Relaxed crystal structures

HoBiO3 (R3c), relaxed in r2SCAN:
{"group": "R3c", "cell": {"a": 6.023, "c": 14.946}, "sites": [["Ho", "6a", 0, 0, 0], ["Bi", "6a", 0, 0, 0.2124], ["O", "18b", 0.0486, 0.2921, 0.1109]]}

Sr4Bi2O (I4mm), relaxed in r2SCAN:
{"group": "I4mm", "cell": {"a": 5.017, "c": 17.688}, "sites": [["Sr", "2a", 0, 0, 0], ["Sr", "2a", 0, 0, 0.3365], ["Sr", "4b", 0, 0.5, 0.1618], ["Bi", "2a", 0, 0, 0.5247], ["Bi", "2a", 0, 0, 0.8015], ["O", "2a", 0, 0, 0.1509]]}

NaTlO (P63mc), relaxed in r2SCAN:
{"group": "P6_3mc", "cell": {"a": 3.486, "c": 11.429}, "sites": [["Na", "2b", "1/3", "2/3", 0], ["Tl", "2b", "1/3", "2/3", 0.2789], ["O", "2a", 0, 0, 0.4034]]}
